Relaxed structures from a DFT study of the reaction NH3(g) + CH3* → NH2* + CH4(g) (exchange with a surface group; the molecule's H atom bonds to the surface group's C atom, and the rest of the molecule stays on the surface) at a surface B atom next to Ga on otherwise H-covered GaN(0001)

They can include metastable forms and reference structures, such as a clean host or a free molecule. Learned potentials proposed many of the starting structures, and made any amorphous part.

A slab (B4CF9Ga47H23N49), relaxed in r2SCAN+rVV10 with the first 45 atoms held:
133
Lattice="11.0051 0 0 -5.5026 9.5307 0 0 0 27.5" pbc="T T F"
F 3.091 1.156 6
F 8.459 2.099 6
F -0.544 3.099 6
F -2.412 4.332 6
F 2.956 5.276 6
F 4.958 6.276 6
F 3.091 7.509 6
F -2.546 8.453 6
F -0.544 9.453 6
B 3.668 0 6.457
B -1.834 3.177 6.457
B 3.668 6.354 6.457
H 9.171 0 6.987
H 0.917 1.588 6.987
H 6.42 1.588 6.987
H 3.668 3.177 6.987
H 0.917 4.765 6.987
H 6.42 4.765 6.987
H -1.834 6.354 6.987
H -4.585 7.942 6.987
H 0.917 7.942 6.987
N 3.668 0 7.997
N 9.171 0 7.997
N 0.917 1.588 7.997
N 6.42 1.588 7.997
N -1.834 3.177 7.997
N 3.668 3.177 7.997
N 0.917 4.765 7.997
N 6.42 4.765 7.997
N -1.834 6.354 7.997
N 3.668 6.354 7.997
N -4.585 7.942 7.997
N 0.917 7.942 7.997
Ga 1.834 0 8.635
Ga 7.337 0 8.635
Ga -0.917 1.588 8.635
Ga 4.586 1.588 8.635
Ga 1.834 3.177 8.635
Ga 7.337 3.177 8.635
Ga -0.917 4.765 8.635
Ga 4.585 4.765 8.635
Ga -3.668 6.354 8.635
Ga 1.834 6.354 8.635
Ga -0.917 7.942 8.635
Ga 4.585 7.942 8.635
N 1.829 0.001 10.579
N 7.337 0.001 10.571
N -0.914 1.584 10.585
N 4.591 1.589 10.568
N 1.83 3.176 10.559
N 7.332 3.175 10.583
N -0.915 4.77 10.584
N 4.591 4.766 10.573
N -3.667 6.355 10.569
N 1.829 6.353 10.583
N -0.915 7.939 10.579
N 4.587 7.946 10.583
Ga 3.669 0.004 11.223
Ga 0.922 1.59 11.232
Ga 6.413 1.587 11.234
Ga -1.834 3.176 11.224
Ga 3.669 3.173 11.194
Ga 0.92 4.761 11.228
Ga 6.421 4.767 11.224
Ga -1.833 6.359 11.233
Ga 3.668 6.352 11.225
Ga -4.585 7.944 11.23
Ga 0.914 7.944 11.23
Ga 3.667 9.53 11.231
N 3.663 3.17 13.103
N 3.67 0.014 13.172
N 0.933 1.6 13.171
N 6.404 1.584 13.174
N -1.835 3.176 13.194
N 0.928 4.751 13.17
N 6.418 4.768 13.163
N 3.668 6.343 13.195
N -1.837 6.363 13.173
N -4.583 7.94 13.166
N 0.915 7.949 13.167
N 3.664 9.528 13.176
Ga 1.831 -0.001 13.82
Ga 7.328 0.004 13.849
Ga -0.891 1.565 13.801
Ga 4.563 1.625 13.828
Ga 1.876 3.176 13.848
Ga 7.307 3.173 13.799
Ga 4.585 4.705 13.783
Ga -0.898 4.792 13.799
Ga 1.802 6.356 13.802
Ga 7.333 6.352 13.845
Ga -0.918 7.955 13.827
Ga 4.599 7.953 13.812
N 4.486 4.549 15.745
N 7.308 0.032 15.765
N -0.866 1.578 15.767
N 4.462 1.806 15.773
N 2.08 3.179 15.769
N 7.32 3.177 15.768
N -0.867 4.776 15.765
N 7.309 6.323 15.76
N 1.807 6.354 15.769
N 4.578 7.904 15.78
N -0.926 7.988 15.76
N -3.686 9.524 15.751
Ga -1.823 3.177 16.036
Ga 3.667 6.255 16.027
Ga 3.658 0.09 16.28
B 3.645 3.179 16.291
Ga 1.009 1.626 16.47
Ga 6.352 1.616 16.473
Ga 1.003 4.709 16.501
Ga 6.368 4.745 16.49
Ga -1.851 6.371 16.47
Ga -4.572 7.924 16.493
Ga 0.911 7.97 16.493
Ga 3.639 9.527 16.505
C 3.666 3.262 17.904
H 6.348 1.543 18.034
H 0.95 1.585 18.03
H 0.896 4.708 18.048
H 6.362 4.79 18.041
H -1.828 6.402 18.034
H 9.18 0.006 18.056
H -4.544 7.967 18.052
H 0.883 7.951 18.053
H 4.658 3.101 18.33
H 3.344 4.248 18.259
N -1.825 9.495 18.319
H 2.976 2.558 18.377
H -1.632 8.532 18.596
H 2.775 0.235 18.705
H 4.399 0.565 18.713

A slab (B4F9Ga47H19N49), relaxed in r2SCAN+rVV10 with the first 45 atoms held:
128
Lattice="11.0051 0 0 -5.5026 9.5307 0 0 0 27.5" pbc="T T F"
F 3.091 1.156 6
F 8.459 2.099 6
F -0.544 3.099 6
F -2.412 4.332 6
F 2.956 5.276 6
F 4.958 6.276 6
F 3.091 7.509 6
F -2.546 8.453 6
F -0.544 9.453 6
B 3.668 0 6.457
B -1.834 3.177 6.457
B 3.668 6.354 6.457
H 9.171 0 6.987
H 0.917 1.588 6.987
H 6.42 1.588 6.987
H 3.668 3.177 6.987
H 0.917 4.765 6.987
H 6.42 4.765 6.987
H -1.834 6.354 6.987
H -4.585 7.942 6.987
H 0.917 7.942 6.987
N 3.668 0 7.997
N 9.171 0 7.997
N 0.917 1.588 7.997
N 6.42 1.588 7.997
N -1.834 3.177 7.997
N 3.668 3.177 7.997
N 0.917 4.765 7.997
N 6.42 4.765 7.997
N -1.834 6.354 7.997
N 3.668 6.354 7.997
N -4.585 7.942 7.997
N 0.917 7.942 7.997
Ga 1.834 0 8.635
Ga 7.337 0 8.635
Ga -0.917 1.588 8.635
Ga 4.586 1.588 8.635
Ga 1.834 3.177 8.635
Ga 7.337 3.177 8.635
Ga -0.917 4.765 8.635
Ga 4.585 4.765 8.635
Ga -3.668 6.354 8.635
Ga 1.834 6.354 8.635
Ga -0.917 7.942 8.635
Ga 4.585 7.942 8.635
N 7.337 0.001 10.569
N -0.914 1.582 10.585
N 4.592 1.585 10.568
N 1.827 3.175 10.558
N 7.334 3.176 10.583
N -0.916 4.772 10.583
N 4.592 4.767 10.574
N -3.665 6.357 10.571
N 1.828 6.356 10.584
N -0.917 7.938 10.578
N 4.589 7.946 10.584
N -3.674 9.53 10.578
Ga 0.92 1.583 11.231
Ga 6.418 1.587 11.23
Ga -1.831 3.178 11.226
Ga 3.668 3.171 11.178
Ga 0.917 4.763 11.223
Ga 6.426 4.769 11.222
Ga -1.832 6.36 11.244
Ga 3.667 6.356 11.22
Ga -4.582 7.944 11.239
Ga 0.909 7.948 11.235
Ga -1.836 9.528 11.224
Ga 3.666 9.528 11.235
N 3.662 3.168 13.088
N 3.665 0.008 13.172
N 0.932 1.592 13.172
N 6.41 1.588 13.171
N -1.83 3.178 13.19
N 0.927 4.752 13.166
N 6.42 4.769 13.166
N 3.667 6.345 13.194
N -1.836 6.363 13.184
N -4.578 7.942 13.174
N 0.906 7.956 13.168
N 3.66 9.523 13.176
Ga 4.588 4.716 13.736
Ga -0.895 1.561 13.808
Ga 4.571 1.602 13.79
Ga 1.859 3.171 13.804
Ga 7.317 3.175 13.804
Ga -0.898 4.793 13.815
Ga 1.792 6.366 13.798
Ga 4.604 7.956 13.819
Ga 7.326 0.004 13.862
Ga -3.668 6.357 13.863
Ga -0.925 7.96 13.866
Ga -3.666 9.528 13.858
N 4.444 1.875 15.739
N 1.796 6.365 15.749
N 7.288 0.053 15.774
N -0.86 1.569 15.757
N 2.153 3.176 15.758
N 7.341 3.192 15.764
N 4.442 4.502 15.751
N -0.833 4.766 15.776
N 7.303 6.314 15.776
N 4.57 7.885 15.78
N -0.939 8.003 15.784
N -3.693 9.523 15.773
B 3.661 3.163 15.859
Ga 3.643 6.254 16.018
Ga -1.799 3.172 16.051
Ga 3.632 0.109 16.463
Ga 1.027 1.603 16.524
Ga 6.348 1.651 16.484
Ga 1.033 4.728 16.505
Ga 6.386 4.733 16.504
Ga -1.839 6.383 16.511
Ga -4.574 7.924 16.522
Ga 0.887 7.987 16.524
Ga 3.629 9.529 16.509
H 6.301 1.653 18.031
H 0.85 1.807 18.038
H 1.052 4.682 18.048
H 6.224 4.758 18.041
H 9.181 0.006 18.055
H -1.834 6.299 18.059
H 0.967 7.91 18.068
H 6.403 7.937 18.071
N 3.569 0.411 18.284
H 4.459 0.546 18.746
H -2.454 9.249 18.811
